Relaxed structures from a DFT study of an N vacancy near the interface of Al2O3 on Al0.25Ga0.75N(0001)

They can include metastable forms and reference structures, such as a clean host or a free molecule. Learned potentials proposed many of the starting structures, and made any amorphous part.

A periodic cell (Al142Ga112H8N149O158, net moment 1 μB), relaxed in HSE06:
569
Lattice="11.037 11.47 0 -11.92 11.47 0 -0.3357 -0.4538 23.5157" pbc="T T T"
N -8.431 12.357 0.017
N 3.048 12.356 0.019
N -6.346 14.651 0.045
N 5.132 14.651 0.05
N 2.527 4 0.121
N -0.531 4.796 0.122
N -3.64 5.496 0.076
N 0.8 10.09 0.067
N 2.086 15.47 0.121
N -0.971 16.266 0.117
N -4.079 16.968 0.07
N 0.357 21.563 0.069
N 0.354 1.683 0.209
N 4.708 6.292 0.21
N -4.561 8.594 0.188
N 6.918 8.594 0.19
N -0.085 13.153 0.204
N -3.197 13.87 0.152
N 8.281 13.87 0.162
N 4.265 17.763 0.211
N 1.733 7.081 0.288
N -1.441 7.845 0.332
N -7.536 9.33 0.255
N 3.945 9.329 0.257
N -2.365 10.922 0.327
N 9.112 10.922 0.336
N -5.386 11.634 0.32
N 6.092 11.635 0.325
N 1.29 18.554 0.287
N -1.882 19.315 0.33
Al -6.748 12.93 0.726
Al 4.73 12.929 0.732
Ga -9.739 13.65 0.726
Ga 1.741 13.65 0.726
Ga -4.573 15.191 0.684
Ga 6.904 15.19 0.693
Ga -1.004 3.007 0.759
Ga 1.22 5.254 0.809
Ga -1.91 6.001 0.813
Ga -4.944 6.766 0.784
Ga -8.915 10.626 0.761
Ga 2.564 10.624 0.762
Ga -0.523 11.34 0.808
Ga -1.444 14.477 0.751
Ga -7.604 15.935 0.768
Ga 3.875 15.936 0.771
Ga 0.778 16.726 0.807
Ga -2.351 17.471 0.809
Ga -5.384 18.235 0.782
Ga -0.966 22.812 0.815
Al 3.484 7.575 0.852
Ga 0.353 8.352 0.857
Ga -2.815 9.095 0.9
Ga 8.664 9.094 0.903
Al -5.817 9.836 0.86
Al 5.662 9.837 0.865
Al -3.637 12.19 0.878
Al 7.839 12.19 0.888
Al 3.042 19.046 0.852
Ga -0.089 19.825 0.858
N -0.964 2.969 2.714
N 4.309 4.493 2.727
N -4.959 6.799 2.74
N 6.519 6.8 2.738
N 3.395 7.562 2.739
N -5.822 9.889 2.746
N -8.929 10.67 2.722
N 2.549 10.669 2.724
N -6.749 12.866 2.671
N 4.727 12.865 2.677
N -9.768 13.639 2.701
N 1.711 13.641 2.702
N -1.404 14.442 2.705
N -4.52 15.2 2.683
N 6.954 15.196 2.694
N 3.871 15.962 2.731
N 2.954 19.033 2.739
N 1.238 5.3 2.764
N -1.869 6.013 2.768
N 0.391 8.306 2.798
N -2.756 9.09 2.817
N 8.722 9.091 2.82
N 5.657 9.892 2.752
N -0.53 11.371 2.751
N 10.947 11.373 2.759
N -3.676 12.154 2.755
N 7.797 12.153 2.766
N 0.796 16.775 2.761
N -2.309 17.486 2.764
N -0.05 19.781 2.8
Ga -7.613 9.369 3.349
Al -5.414 11.651 3.325
Al 6.058 11.654 3.341
Al -8.478 12.403 3.332
Al 2.999 12.401 3.338
Ga -3.186 13.947 3.347
Ga -6.281 14.671 3.307
Ga 5.194 14.665 3.322
Ga 2.105 15.447 3.346
Ga 0.367 1.7 3.363
Ga 2.547 3.973 3.35
Ga -0.53 4.747 3.386
Ga -3.65 5.503 3.36
Ga 4.75 6.284 3.353
Al 1.68 7.042 3.379
Ga -1.413 7.806 3.384
Ga -4.527 8.579 3.405
Ga 6.95 8.579 3.408
Ga 3.865 9.367 3.35
Ga 0.807 10.115 3.399
Ga -2.315 10.889 3.39
Ga 9.161 10.891 3.396
Ga -0.077 13.168 3.353
Ga 8.292 13.946 3.358
Ga -0.972 16.218 3.379
Ga -4.09 16.976 3.355
Ga 4.308 17.755 3.355
Al 1.239 18.517 3.377
Ga -1.853 19.278 3.384
Ga 0.368 21.589 3.404
N -5.384 11.64 5.222
N 6.08 11.649 5.244
N -8.505 12.369 5.249
N 0.324 1.722 5.324
N -2.692 2.475 5.318
N 2.545 3.966 5.305
N -0.549 4.705 5.346
N -3.666 5.543 5.314
N -6.684 6.317 5.314
N 4.795 6.314 5.311
N 1.666 7.029 5.279
N -1.441 7.836 5.335
N -7.638 9.391 5.303
N 3.84 9.386 5.302
N 0.828 10.123 5.345
N -2.299 10.836 5.342
N 9.175 10.84 5.349
N 2.964 12.366 5.256
N -0.126 13.191 5.312
N -3.132 13.947 5.306
N -6.268 14.697 5.261
N 5.204 14.684 5.282
N 2.103 15.447 5.299
N -0.99 16.179 5.34
N -4.105 17.019 5.309
N 1.226 18.508 5.278
N -1.881 19.312 5.336
N -4.487 8.56 5.356
N 6.989 8.563 5.359
N -10.645 10.132 5.353
Ga -4.062 3.733 5.918
Ga 4.32 4.505 5.888
Ga -1.872 6.024 5.923
Al -4.946 6.805 5.91
Al 6.531 6.805 5.909
Ga -8.047 7.586 5.917
Ga 3.43 7.58 5.917
Ga 0.35 8.323 5.938
Al -2.74 9.084 5.929
Al 8.735 9.087 5.932
Ga -5.841 9.869 5.907
Ga 5.632 9.868 5.915
Al -8.918 10.644 5.929
Al 2.552 10.63 5.925
Ga -3.625 12.15 5.914
Ga 7.845 12.15 5.927
Ga -6.721 12.905 5.856
Ga 4.735 12.899 5.901
Ga 1.657 13.662 5.944
Al -1.412 14.429 5.942
Ga -4.498 15.207 5.906
Ga 3.879 15.977 5.891
Ga 0.783 16.725 5.949
Ga -2.313 17.499 5.919
Ga -0.09 19.801 5.937
Ga -0.088 -0.078 5.966
Ga 2.113 2.181 5.964
Al -0.969 2.956 5.951
Ga 1.227 5.245 5.958
Ga -0.526 11.387 5.96
N 4.268 4.492 7.829
N -4.942 6.807 7.798
N 6.534 6.805 7.798
N -2.72 9.098 7.826
N 8.754 9.1 7.829
N -8.896 10.629 7.842
N 2.57 10.606 7.826
N -6.69 12.933 7.785
N 3.831 15.969 7.833
N -0.057 -0.05 7.923
N -0.97 2.901 7.861
N -4.038 3.701 7.871
N 1.259 5.21 7.935
N -1.857 6.01 7.865
N -8.042 7.632 7.875
N 3.434 7.619 7.87
N 0.353 8.309 7.888
N -5.888 9.877 7.856
N 5.586 9.876 7.863
N -0.49 11.417 7.919
N -3.614 12.175 7.872
N 7.844 12.176 7.887
N 4.72 12.917 7.853
N 1.621 13.7 7.923
N -1.412 14.378 7.853
N -4.464 15.179 7.858
N 0.814 16.701 7.926
N -2.295 17.488 7.862
N -0.086 19.795 7.888
N 2.094 2.195 7.959
Ga -6.717 6.302 8.412
Ga 4.758 6.292 8.415
Ga -4.512 8.619 8.435
Ga 6.961 8.616 8.437
Al -3.162 13.92 8.449
Ga -6.275 14.717 8.411
Ga 5.188 14.707 8.438
Al -2.725 2.449 8.461
Al 2.58 3.948 8.504
Ga -0.568 4.714 8.508
Ga -3.634 5.523 8.468
Ga 1.682 7.042 8.509
Ga -1.417 7.791 8.505
Al -7.615 9.39 8.468
Al 3.858 9.375 8.468
Ga -10.663 10.109 8.524
Ga 0.815 10.09 8.536
Ga -2.274 10.885 8.498
Ga 9.196 10.887 8.504
Ga -5.395 11.662 8.481
Ga 6.06 11.663 8.502
Ga -8.409 12.404 8.544
Ga 2.956 12.391 8.509
Al -0.106 13.159 8.54
Al 2.133 15.442 8.477
Ga -1.009 16.191 8.5
Ga -4.072 16.997 8.464
Ga 1.241 18.528 8.505
Ga -1.859 19.269 8.501
Al 0.341 1.685 8.558
N -2.717 2.475 10.344
N -6.71 6.285 10.334
N 4.763 6.264 10.335
N -3.142 13.939 10.332
N -6.327 14.735 10.345
N 2.641 3.937 10.413
N -3.67 5.54 10.417
N -4.543 8.702 10.37
N 6.935 8.691 10.372
N -7.637 9.437 10.374
N 3.853 9.409 10.366
N -2.261 10.885 10.445
N -5.455 11.676 10.44
N 5.156 14.744 10.375
N 2.209 15.453 10.389
N -4.114 16.997 10.414
N -1.863 19.227 10.45
N 0.255 1.683 10.496
N -0.61 4.7 10.476
N 1.693 7.015 10.482
N -1.418 7.761 10.453
N 0.852 10.04 10.502
N -10.64 10.052 10.494
N 9.209 10.879 10.451
N 6.016 11.675 10.465
N 2.925 12.361 10.48
N -0.136 13.153 10.492
N -1.045 16.17 10.472
N 1.252 18.504 10.481
Ga -4.082 3.72 10.918
Ga 1.234 5.178 10.895
Ga -6.909 12.954 10.868
Ga -4.528 15.168 10.902
Ga 0.791 16.67 10.888
Al 4.369 4.54 10.984
Ga -4.972 6.871 10.958
Ga 6.498 6.856 10.957
Ga -7.984 7.596 10.971
Ga 3.494 7.589 10.967
Ga -2.73 9.111 10.998
Ga 8.741 9.105 10.999
Al -5.878 9.922 10.983
Al 5.592 9.904 10.985
Ga 4.68 12.985 11.027
Al -1.464 14.402 11.036
Al 3.939 16.035 10.986
Al -1.042 2.944 11.051
Ga 0.342 8.249 11.142
Al 2.554 10.599 11.111
Ga -3.644 12.163 11.051
Ga 7.836 12.16 11.056
Ga 1.643 13.701 11.064
Ga -0.114 19.715 11.143
Ga 2.055 2.147 11.159
Ga -1.941 6.012 11.171
Al -8.97 10.541 11.15
Ga -11.99 11.302 11.191
Ga -0.499 11.286 11.18
Ga -2.389 17.474 11.167
H -3.598 12.185 12.59
H 7.877 12.19 12.596
O 1.13 5.013 12.722
O 6.606 7.345 12.721
O -4.87 7.353 12.723
O -6.132 9.912 12.724
O 5.335 9.902 12.726
O -4.597 14.813 12.73
O -7.19 16.213 12.749
O 0.711 16.462 12.717
O -7.595 7.492 12.771
O 3.883 7.474 12.769
O -2.402 8.963 12.821
O -7.239 13.462 12.767
O 4.293 13.496 12.846
O 6.883 14.844 12.752
O 4.289 16.237 12.752
O -2.844 20.428 12.821
O -1.1 3 12.876
O -8.869 10.77 12.901
O 2.596 10.788 12.908
O -1.52 14.448 12.862
O -2.473 6.115 13.009
O -0.236 10.734 12.99
O 1.434 13.901 12.987
O -2.913 17.583 13.004
O -0.203 19.345 13.045
O -0.673 22.199 12.994
O 1.811 2.476 13.078
O 0.237 7.886 13.051
Al -3.311 7.651 13.556
Al -6.245 14.805 13.591
Al 5.243 14.856 13.63
Al -3.757 19.116 13.554
Al 0.469 3.609 13.703
Al -6.143 8.301 13.691
Al 5.327 8.287 13.69
Al -3.175 14.315 13.74
Al 0.064 15.033 13.664
Al -2.738 2.855 13.757
Al 3.999 6.033 13.79
Al 0.834 6.385 13.79
Al -7.296 10.746 13.826
Al 4.171 10.729 13.831
Al 3.556 17.52 13.794
Al 0.394 17.841 13.784
Al -0.895 9.204 13.94
Al -1.343 20.664 13.949
Al -8.617 13.617 13.961
Al 2.881 13.632 13.983
Al -10.351 11.16 14.211
Al 1.145 11.156 14.192
O -0.368 5.357 14.604
O 2.414 6.164 14.646
O -3.221 12.746 14.619
O 8.248 12.752 14.629
O -0.807 16.823 14.594
O 1.972 17.644 14.643
Al -2.151 5.708 14.798
O -4.502 8.564 14.752
O 6.971 8.559 14.75
O -6.372 11.893 14.802
O 5.105 11.867 14.815
O -7.758 14.949 14.834
O 3.711 14.995 14.848
Al -2.587 17.173 14.792
O -6.37 6.789 14.91
O 5.109 6.773 14.908
O -7.216 9.319 14.863
O 4.25 9.301 14.864
O -1.885 7.599 14.993
O -8.819 12.134 14.974
O 2.66 12.16 14.996
O -2.899 15.425 15.037
O -2.321 19.072 14.986
O 0.435 0.789 15.101
O -2.459 3.96 15.06
O 0.752 9.651 15.126
O -1.992 10.196 15.115
O 9.478 10.196 15.115
O 0.006 12.271 15.067
O -5.219 14.372 15.059
O 6.254 14.382 15.085
O 0.305 21.112 15.123
Al -1.744 11.919 15.257
Al 9.718 11.918 15.28
O 0.799 3.361 15.436
Al -4.865 12.556 15.429
Al 6.604 12.553 15.436
O 0.402 14.823 15.397
O -3.958 5.853 15.541
O -4.393 17.322 15.532
Al -3.461 9.543 15.837
Al 8.01 9.539 15.838
Al -4.964 7.245 16.007
Al 6.513 7.236 16.002
Al -3.979 4.14 16.19
Al -4.421 15.603 16.166
Al -7.401 12.223 16.346
Al -0.556 16.213 16.326
Al -0.132 4.743 16.351
Al 2.358 6.341 16.417
O -4.207 11.009 16.399
O 7.278 11.008 16.408
Al 4.073 12.22 16.354
Al 1.92 17.82 16.415
Al -7.444 9.032 16.55
Al 0.532 1.936 16.578
Al 4.03 9.024 16.553
Al 0.112 13.401 16.558
Al -7.57 15.311 16.574
Al 3.91 15.326 16.591
O -8.959 8.102 16.723
O 2.516 8.095 16.728
O -1.184 1.291 16.798
O -1.734 5.692 16.83
Al 0.99 9.105 16.774
O -1.606 12.757 16.778
O -2.168 17.158 16.814
Al 0.547 20.572 16.773
O 0.741 6.144 16.87
Al -1.834 7.473 16.913
O 0.303 17.617 16.859
Al -2.274 18.939 16.907
O -3.49 8.178 16.981
O -5.764 12.804 17.026
O 5.712 12.799 17.034
O -3.932 19.641 16.976
O -8.11 13.722 17.133
O 3.378 13.731 17.14
O -6.168 7.948 17.222
O 5.311 7.942 17.219
O -5.992 15.87 17.216
O 5.486 15.882 17.236
O 3.268 5.098 17.278
O -0.672 8.775 17.305
O -7.525 10.662 17.293
O 3.952 10.656 17.296
O 2.827 16.583 17.287
O -1.115 20.245 17.302
O -0.224 3.417 17.584
O -0.643 14.884 17.552
O -2.995 3.708 17.679
O -3.43 15.172 17.655
Al -4.757 11.753 17.923
Al 6.723 11.751 17.93
Al -2.31 13.855 17.948
Al -1.878 2.391 17.974
O -10.42 12.804 18.016
O 1.066 12.798 18.003
O -9.919 9.803 18.361
O 1.564 9.802 18.363
Al -2.404 5.249 18.571
O -3.433 12.571 18.642
Al -2.843 16.711 18.552
O 8.037 12.573 18.662
Al -8.667 13.701 18.812
Al 2.823 13.704 18.819
O -1.755 7.116 18.87
Al -6.418 7.586 18.944
Al 5.064 7.582 18.941
O -2.198 18.58 18.858
Al -1.2 9.21 18.98
Al -6.037 16.011 19.037
Al -1.644 20.681 18.975
O -5.58 10.705 19.084
O 5.898 10.702 19.087
Al -10.404 11.383 19.107
Al 1.078 11.383 19.102
Al 5.442 16.017 19.056
O 2.098 3.592 19.223
Al 2.924 5.216 19.244
O -2.798 10.018 19.22
O 8.679 10.016 19.221
Al -7.4 10.569 19.211
Al 4.079 10.566 19.212
O -0.636 10.924 19.187
O 1.662 15.063 19.218
Al 2.48 16.692 19.245
O -1.081 22.394 19.188
O 4.645 5.917 19.29
O -7.745 8.732 19.262
O 3.737 8.728 19.261
Al -0.168 14.833 19.335
O 4.201 17.392 19.302
Al 0.267 3.362 19.354
O 1.681 6.56 19.36
O 1.236 18.034 19.356
O -0.936 2.062 19.502
O -0.847 4.845 19.52
Al 1.941 8.364 19.528
O -8.529 11.992 19.47
O 2.954 11.993 19.471
O -1.372 13.535 19.479
O -7.141 14.665 19.527
O 4.342 14.665 19.537
O -1.282 16.311 19.496
Al 1.494 19.837 19.529
O -3.959 5.122 19.584
Al -2.079 11.862 19.564
Al 9.396 11.859 19.574
O -4.399 16.584 19.568
Al -0.188 6.575 19.703
Al -4.375 9.606 19.727
Al 7.103 9.604 19.731
Al -0.634 18.042 19.693
O -4.996 8.017 19.812
O 6.484 8.015 19.812
O 0.116 8.428 19.959
O -0.332 19.897 19.957
O -10.341 11.121 21.022
O 1.14 11.12 21.021
O 0.54 3.529 21.228
O 3.042 5.038 21.175
O -7.503 10.528 21.19
O 3.976 10.525 21.19
O -5.214 13.476 21.224
O 6.265 13.475 21.234
O 0.098 14.997 21.218
O 2.596 16.51 21.176
O -9.44 8.586 21.347
O 2.044 8.584 21.347
O -2.64 11.997 21.289
O 8.836 11.993 21.3
O -8.521 13.671 21.428
O 2.957 13.671 21.43
Al -6.703 14.328 21.414
Al 4.776 14.326 21.425
O -6.136 16.15 21.427
O 5.34 16.15 21.431
O -2.555 3.767 21.487
Al -3.9 5.044 21.523
O -0.668 6.292 21.468
O -4.251 9.674 21.498
O 7.228 9.671 21.501
Al -8.743 11.843 21.549
O -2.994 15.237 21.477
Al -4.34 16.513 21.511
O -1.116 17.755 21.457
O -3.47 6.842 21.612
O -6.666 7.557 21.602
O 4.814 7.554 21.602
O -1.462 9.195 21.626
Al 0.471 9.515 21.631
Al 2.737 11.842 21.55
O -3.911 18.31 21.606
O -1.905 20.664 21.63
Al 0.025 20.987 21.634
Al -0.896 4.468 21.717
Al -1.336 15.934 21.714
Al 2.235 3.555 21.752
Al -4.863 7.991 21.758
Al 6.615 7.989 21.759
Al -3.597 13.509 21.773
Al 7.882 13.508 21.782
Al 1.792 15.025 21.751
Al 4.461 5.81 21.86
Al -7.818 8.921 21.903
Al 3.664 8.919 21.906
Al 4.017 17.282 21.859
Al -1.86 7.459 22.022
Al -2.738 10.393 22.023
Al 8.738 10.391 22.032
Al -2.301 18.927 22.019
H 0.009 1.207 22.705
H -0.426 12.677 22.701
H 1.367 6.651 22.785
H -5.694 11.159 22.812
H 5.786 11.161 22.817
H 0.925 18.125 22.784
